Relaxed surfaces of NaAg8GdCd2Sn4Se8S8 (C2)

Miller indices refer to the conventional cell with roughly a = 12.0 Å, b = 11.0 Å, c = 12.3 Å, beta = 92.0°. A slab's termination, or an adsorbate's site, needn't be the most stable one. Unless it was free, the lattice is the bulk crystal's, which may come from another functional.

A (001) slab (8 Ag, 2 Cd, 1 Gd, 1 Na, 8 S, 8 Se and 4 Sn atoms, net moment 7 μB), relaxed in r2SCAN+rVV10 with the first 12 atoms held:
32
Lattice="8.1712 0 0 0.4935 8.1563 0 0 0 27.5004" pbc="T T F"
Se 4.432 5.241 12.09
Se 7.382 2.023 12.159
S 0.374 5.68 12.168
S 3.358 1.032 12.28
Ag 1.256 1.506 13.743
Ag 2.359 5.197 13.661
Ag 6.593 5.54 13.671
Ag 5.226 1.132 13.893
Se 5.773 3.374 15.168
Se 1.996 7.446 15.167
S 1.848 3.417 15.335
S 6.218 7.345 15.375
Ag 3.352 1.086 7.939
Ag 2.401 5.283 8.759
S 6.526 4.111 9.02
S 2.288 7.57 9.069
Se 5.447 0.189 9.158
Se 2.219 2.96 9.365
Sn 8.255 3.865 10.629
Na 8.304 7.852 10.633
Gd 4.9 2.721 10.652
Sn 4.125 7.355 10.69
Cd 7.919 3.324 16.796
Sn 3.766 3.431 16.786
Sn 8.235 7.406 16.781
Cd 4.062 7.489 16.83
S 8.089 1.18 18.23
S 3.623 5.366 18.257
Se 3.369 1.487 18.425
Se 8.368 5.44 18.426
Ag 5.941 5.398 18.542
Ag 5.789 1.334 18.59

A (101) slab (24 Ag, 6 Cd, 3 Gd, 3 Na, 24 S, 24 Se and 12 Sn atoms, net moment 22.8 μB), relaxed in r2SCAN+rVV10 with the first 44 atoms held:
96
Lattice="11.2015 0 0 0 17.4405 0 0 0 28.5369" pbc="T T F"
Se 0.778 4.631 12.124
Se 7.615 4.721 12.134
S 1.086 13.318 12.146
S 6.822 13.4 12.122
Se 2.014 0.378 12.244
Ag 2.167 6.831 12.172
S 6.687 9.221 12.232
Cd 2.628 11.269 12.16
Cd 8.228 11.271 12.218
Ag 7.768 15.709 12.206
Se 6.379 0.468 12.253
S 1.221 9.139 12.256
Sn 8.195 2.254 12.485
Ag 2.843 15.048 12.528
S 4.051 3.132 13.856
Ag 10.716 13.82 14.038
Ag 5.836 5.017 14.059
Se 4.054 6.97 14.141
Se 9.702 7 14.114
S 9.48 15.956 14.053
Na 0.087 0.422 14.268
Gd 4.255 0.422 14.268
Sn 5.363 9.143 14.268
Sn 11.074 9.143 14.268
Se 4.054 11.315 14.396
Se 9.702 11.285 14.423
S 9.48 2.33 14.484
Ag 10.716 4.465 14.499
Ag 5.836 13.269 14.478
S 4.051 15.153 14.68
Ag 2.843 3.238 16.008
Sn 8.195 16.031 16.052
Se 6.379 0.377 16.283
Se 2.014 0.467 16.293
Ag 7.768 2.576 16.331
Cd 8.228 7.014 16.319
S 1.221 9.146 16.281
S 6.687 9.064 16.305
S 6.822 4.885 16.415
S 1.086 4.967 16.391
Cd 2.628 7.016 16.377
Ag 2.167 11.454 16.365
Se 7.615 13.564 16.403
Se 0.778 13.654 16.413
Se 0.95 8.996 7.495
S 0.915 17.436 7.874
Se 0.784 4.51 8.057
S 1.019 13.319 8.198
Ag 1.973 11.03 8.61
Ag 2.202 1.77 8.737
Cd 2.153 15.503 8.727
Sn 1.172 6.894 8.841
Sn 5.935 13.379 9.754
S 3.935 2.939 9.949
S 3.38 6.937 9.909
S 9.973 7.094 9.867
Se 9.325 11.363 9.85
Se 4.132 11.343 10.001
Gd 10.066 4.453 10.092
Ag 11.137 9.515 10.057
Ag 0.077 0.035 10.205
Sn 10.828 13.384 10.152
Se 9.524 15.55 10.192
Ag 4.541 0.552 10.277
Se 4.223 15.439 10.277
S 9.482 1.868 10.479
Na 5.336 5.193 10.486
Ag 4.613 8.895 10.7
Ag 8.6 7.67 11.839
Sn 2.571 2.846 11.941
Sn 2.571 15.439 16.596
Ag 8.6 10.615 16.698
Ag 4.613 9.391 17.837
Na 5.336 13.092 18.051
S 9.482 16.417 18.057
Ag 4.541 0.293 18.26
Ag 0.077 0.809 18.332
Se 9.524 2.735 18.345
Se 4.223 2.846 18.26
Sn 10.828 4.902 18.385
Gd 10.066 13.832 18.445
Se 4.132 6.942 18.536
Ag 11.137 8.77 18.48
S 3.38 11.348 18.628
S 3.935 15.346 18.588
Se 9.325 6.922 18.686
S 9.973 11.191 18.67
Sn 5.935 4.906 18.783
Sn 1.172 11.391 19.696
Cd 2.153 2.783 19.81
Ag 2.202 16.515 19.8
Ag 1.973 7.256 19.927
S 1.019 4.966 20.339
Se 0.784 13.775 20.48
S 0.915 0.849 20.663
Se 0.95 9.29 21.042

A (001) slab (16 Ag, 4 Cd, 2 Gd, 2 Na, 16 S, 16 Se and 8 Sn atoms, net moment 14 μB), relaxed in r2SCAN+rVV10 with the first 24 atoms held:
64
Lattice="8.1712 0 0 -0.9869 16.3126 0 0 0 27.6536" pbc="T T F"
Se 1.972 0.91 12.231
Se 5.005 4.049 12.161
S 5.198 8.126 12.24
Se 1.478 9.066 12.231
Se 4.512 12.205 12.161
S 4.705 16.282 12.24
S 0.74 4.867 12.351
S 0.246 13.023 12.351
Ag 5.434 1.909 13.743
Ag 4.837 6.116 13.732
Ag 4.941 10.066 13.743
Ag 4.343 14.272 13.732
Ag 1.086 6.993 13.814
Ag 0.592 15.15 13.814
Ag 0.952 3.008 13.964
Ag 0.459 11.164 13.964
Se 3.223 2.598 15.239
Se 7.06 6.614 15.238
Se 2.73 10.754 15.239
Se 6.566 14.77 15.238
S 7.213 2.393 15.447
S 3.028 6.518 15.406
S 6.72 10.549 15.447
S 2.535 14.674 15.406
Ag 0.858 6.247 8.938
S 3.085 9.83 9.01
Ag 5.34 10.453 8.97
Ag 0.391 14.503 8.971
S 3.991 1.84 9.118
Se 0.061 2.942 9.19
S 6.688 6.441 9.227
Se -0.458 11.071 9.228
S 6.214 14.627 9.196
Se 3.275 6.004 9.263
Se 2.788 14.183 9.323
Na 7.738 0.579 10.602
Gd 2.5 3.487 10.617
Sn 3.871 0.074 10.68
Sn 7.045 4.58 10.686
Sn 3.322 8.078 10.729
Na 7.371 8.554 10.695
Gd 2.04 11.743 10.706
Sn 6.551 12.847 10.721
Sn 7.491 0.406 16.816
Cd 3.317 0.461 16.78
Sn 2.976 4.563 16.826
Cd 7.021 4.563 16.772
Cd 2.825 8.645 16.861
Sn 6.921 8.584 16.857
Sn 2.646 12.717 16.856
Cd 6.713 12.669 16.897
S 1.257 0.109 18.317
S 0.698 8.27 18.307
S 4.571 12.414 18.348
S 4.894 4.331 18.414
Se 5.506 0.786 18.494
Se 4.972 9.036 18.489
Se 0.683 13.011 18.506
Se 0.972 4.819 18.568
Ag 1.414 2.411 18.709
Ag 0.708 10.581 18.679
Ag 4.952 6.63 18.764
Ag 4.631 14.688 18.824
Ag 6.952 2.92 19.106

A (021) slab (24 Ag, 6 Cd, 3 Gd, 3 Na, 24 S, 24 Se and 12 Sn atoms, net moment 21 μB), relaxed in r2SCAN+rVV10 with the first 42 atoms held:
96
Lattice="11.8996 0 0 5.3782 13.4167 0 0 0 30.666" pbc="T T F"
Se 4.24 6.375 12.121
Se 10.149 6.357 12.164
Se 6.819 12.684 12.512
Na 11.328 11.115 12.553
Cd 2.708 4.318 12.797
Cd 8.62 4.279 12.779
S 7.604 8.978 13.372
S 10.209 2.401 13.465
S 4.184 2.381 13.604
S 12.541 9.008 13.575
Ag 8.468 0.543 13.696
Ag 6.175 7.009 13.796
Gd 5.378 10.517 13.854
Ag 3.22 0.177 14.321
Ag 11.426 6.937 14.507
S 13.019 5.021 14.669
S 15.052 11.885 14.707
S 7.144 4.928 14.774
S 10.115 11.712 14.817
Sn 11.614 3.148 15.292
Se 3.995 8.238 15.274
Sn 5.664 3.102 15.392
Sn 8.772 9.828 15.366
Sn 13.884 9.819 15.361
Se 1.138 1.113 15.868
Se 7.129 1.093 15.91
Ag 2.86 6.057 16.228
Se 9.887 7.785 16.425
Se 6.762 10.925 16.508
Ag 16.481 12.847 16.478
Ag 8.108 5.82 16.914
Ag 11.23 12.354 16.995
Se 10.19 4.037 17.211
Se 4.199 4.019 17.254
Na 5.378 8.777 17.642
Se 12.769 10.346 17.602
Cd 2.67 1.941 17.869
Cd 8.658 1.98 17.887
S 13.554 6.64 18.462
S 4.259 0.063 18.554
S 10.134 0.043 18.694
S 6.591 6.67 18.664
S 13.472 11.47 8.176
S 10.033 4.767 8.314
S 4.611 4.877 8.318
S 6.458 11.462 8.412
S 7.124 7.399 9.298
Ag 12.327 9.625 9.281
Gd 11.313 12.641 9.272
Ag 3.17 3.208 9.411
S 10.714 0.658 9.452
S 3.748 0.755 9.499
Ag 9.436 2.686 9.455
Cd 2.932 6.157 9.505
S 12.714 7.265 9.519
Ag 5.885 9.422 9.73
Sn 14.817 12.205 10.112
Sn 11.287 5.321 10.167
Sn 5.999 5.547 10.239
Se 9.867 10.501 10.217
Sn 7.753 12.177 10.174
Se 7.161 3.342 10.791
Se 12.985 3.478 10.876
Ag 8.562 8.212 11.125
Se 15.791 10.115 11.271
Ag 5.105 1.738 11.382
Se 12.803 13.25 11.468
Ag 13.847 8.299 11.593
Ag 11.607 1.156 11.764
Ag 12.155 4.664 18.819
Ag 7.755 11.693 18.926
Gd 11.281 8.012 18.962
S 6.886 2.854 19.559
S 9.13 9.588 19.592
Ag 14.237 11.406 19.604
S 1.232 2.597 19.815
Ag 5.181 4.894 19.769
S 3.903 9.454 19.89
Se 9.89 5.755 20.216
Sn 5.86 0.799 20.319
Sn 11.464 0.919 20.532
Sn 8.011 7.502 20.457
Sn 14.498 7.544 20.543
Ag 8.907 3.276 20.855
Ag 10.967 10.554 20.881
Se 6.112 12.069 21.043
Ag 3.135 3.399 21.205
Se 12.6 12.391 21.369
Ag 5.577 9.047 21.535
Cd 8.211 13.297 21.538
Se 12.364 8.228 21.688
Se 3.815 5.752 21.848
Na 11.962 5.036 22.114
Se 4.504 1.5 22.405
Se 10.511 2.15 22.464
Se 7.378 7.945 22.803

A (11-2) slab (24 Ag, 6 Cd, 3 Gd, 3 Na, 24 S, 24 Se and 12 Sn atoms, net moment 19.9 μB), relaxed in r2SCAN+rVV10 with the first 38 atoms held:
96
Lattice="8.1712 0 0 0.5707 20.0527 0 0 0 30.1062" pbc="T T F"
S 4.891 4.372 12.084
Ag 2.355 12.827 12.498
S 2.143 10.371 12.649
Se 2.475 0.757 12.953
Ag 6.992 3.107 12.958
S 6.4 0.622 13.06
Ag 3.022 3.313 13.304
Se 6.409 10.905 13.297
Ag 6.837 13.565 13.342
S 8.368 7.227 14.129
Sn 0.294 9.602 14.081
S 4.925 17.393 14.179
Sn 5.023 19.814 14.217
Cd 0.921 19.863 14.227
Se 4.31 7.623 14.334
Se 0.785 17.214 14.254
Gd 3.904 10.491 14.756
Se 3.375 13.439 15.15
Ag 2.982 16.047 15.154
Se 6.746 4.001 15.436
Ag 2.148 6.424 15.408
Ag 6.383 6.702 15.608
S 2.524 3.955 15.663
S 7.095 14.191 15.715
Ag 6.733 16.695 15.752
Se 1.36 10.135 16.345
Na 1.046 12.901 16.601
Se 4.549 0.351 16.695
S 0.368 0.64 16.654
Cd 4.655 3.001 16.725
Sn 0.539 3.062 16.745
Sn 5.236 13.301 16.901
S 5.384 10.848 17.043
Ag 2.849 19.303 17.457
S 2.636 16.846 17.608
Se 2.969 7.233 17.912
Ag 7.486 9.583 17.917
S 6.894 7.098 18.019
S 1.738 4.034 7.668
Se 2.63 13.942 7.755
S 6.552 13.819 7.858
Se 5.872 3.96 8.006
S 8.034 0.71 8.888
Sn 8.125 3.135 8.934
Ag 6.697 15.866 8.999
S 4.631 10.717 9.101
Ag 2.585 16.003 9.069
Ag 6.256 6.092 9.18
Sn 4.617 13.107 9.157
Cd 0.494 13.194 9.219
Se 0.487 10.611 9.418
Se 3.959 1.187 9.668
Gd 3.435 4.01 9.722
Se 3.001 7.001 10.144
Ag 2.741 9.692 10.264
Ag 1.687 0.256 10.443
Ag 6.275 0.587 10.562
Se 6.794 17.742 10.578
Ag 6.459 10.324 10.688
S 2.56 17.659 10.749
S 6.679 7.723 10.869
Se 0.83 3.592 11.337
Na 0.688 6.391 11.639
Se 4.636 13.897 11.629
S 0.44 14.229 11.658
Sn 0.593 16.644 11.807
Cd 4.687 16.554 11.766
Sn 4.752 6.812 11.962
Se 6.973 17.314 18.277
Ag 3.488 9.856 18.377
Ag 7.457 19.923 18.421
S 4.616 3.762 19.148
Sn 4.947 6.171 19.13
S 0.615 13.69 19.068
Se 0.674 3.77 19.184
Sn 0.881 16.072 19.152
Se 4.641 14.067 19.269
Cd 0.843 6.53 19.35
Ag 2.604 2.143 19.546
Ag 6.581 2.557 19.822
Ag 2.576 12.473 19.846
Gd 4.422 16.99 19.763
Ag 6.68 12.771 20.027
Se 3.769 19.837 20.162
Se 7.442 10.384 20.473
S 2.995 10.289 20.818
S 7.166 0.478 20.864
Cd 5.231 9.243 21.023
Se 2.086 16.336 21.341
Se 5.352 6.665 21.611
Ag 2.919 6.69 21.84
S 0.612 7.013 21.788
Na 1.53 19.009 21.823
Sn 5.714 19.622 21.908
S 5.939 17.24 21.963
Sn 1.016 9.484 22.329

A (11-2) slab (24 Ag, 6 Cd, 3 Gd, 3 Na, 24 S, 24 Se and 12 Sn atoms, net moment 19.7 μB), relaxed in r2SCAN+rVV10 with the first 38 atoms held:
96
Lattice="8.1712 0 0 0.5707 20.0527 0 0 0 30.1062" pbc="T T F"
S 4.891 4.372 12.084
Ag 2.355 12.827 12.498
S 2.143 10.371 12.649
Se 2.475 0.757 12.953
Ag 6.992 3.107 12.958
S 6.4 0.622 13.06
Ag 3.022 3.313 13.304
Se 6.409 10.905 13.297
Ag 6.837 13.565 13.342
S 8.368 7.227 14.129
Sn 0.294 9.602 14.081
S 4.925 17.393 14.179
Sn 5.023 19.814 14.217
Cd 0.921 19.863 14.227
Se 4.31 7.623 14.334
Se 0.785 17.214 14.254
Gd 3.904 10.491 14.756
Se 3.375 13.439 15.15
Ag 2.982 16.047 15.154
Se 6.746 4.001 15.436
Ag 2.148 6.424 15.408
Ag 6.383 6.702 15.608
S 2.524 3.955 15.663
S 7.095 14.191 15.715
Ag 6.733 16.695 15.752
Se 1.36 10.135 16.345
Na 1.046 12.901 16.601
Se 4.549 0.351 16.695
S 0.368 0.64 16.654
Cd 4.655 3.001 16.725
Sn 0.539 3.062 16.745
Sn 5.236 13.301 16.901
S 5.384 10.848 17.043
Ag 2.849 19.303 17.457
S 2.636 16.846 17.608
Se 2.969 7.233 17.912
Ag 7.486 9.583 17.917
S 6.894 7.098 18.019
S 1.726 4.056 7.672
Se 2.591 13.926 7.77
S 6.513 13.832 7.861
Se 5.872 3.969 8.01
S 8.03 0.715 8.893
Sn 8.124 3.137 8.939
Ag 6.674 15.872 9.01
S 4.608 10.715 9.139
Ag 2.563 15.995 9.072
Ag 6.263 6.104 9.179
Cd 0.447 13.146 9.215
Sn 4.588 13.108 9.161
Se 0.431 10.569 9.264
Se 3.944 1.203 9.652
Gd 3.435 4.017 9.715
Se 3.01 7.012 10.137
Ag 2.653 9.701 10.208
Ag 1.684 0.247 10.449
Ag 6.25 0.593 10.555
Se 6.795 17.749 10.586
Ag 6.486 10.313 10.674
S 2.556 17.654 10.749
S 6.687 7.726 10.877
Se 0.831 3.6 11.342
Na 0.702 6.399 11.635
Se 4.631 13.9 11.635
S 0.436 14.218 11.652
Sn 0.59 16.634 11.806
Cd 4.686 16.555 11.762
Sn 4.752 6.813 11.959
Se 6.972 17.308 18.279
Ag 3.484 9.859 18.371
Ag 7.443 19.92 18.405
S 4.613 3.762 19.149
Sn 4.946 6.17 19.13
S 0.608 13.685 19.068
Se 0.679 3.769 19.185
Sn 0.882 16.063 19.15
Cd 0.844 6.531 19.348
Se 4.636 14.064 19.271
Ag 2.606 2.139 19.546
Ag 6.586 2.565 19.814
Ag 2.57 12.47 19.844
Gd 4.419 16.981 19.762
Ag 6.673 12.766 20.034
Se 3.746 19.829 20.169
Se 7.436 10.379 20.475
S 7.154 0.477 20.849
S 2.988 10.284 20.814
Cd 5.223 9.241 21.023
Se 2.086 16.323 21.341
Se 5.35 6.663 21.611
Ag 2.917 6.684 21.84
S 0.609 7.009 21.787
Na 1.497 18.989 21.819
Sn 5.705 19.622 21.896
S 5.942 17.244 21.96
Sn 1.012 9.479 22.325
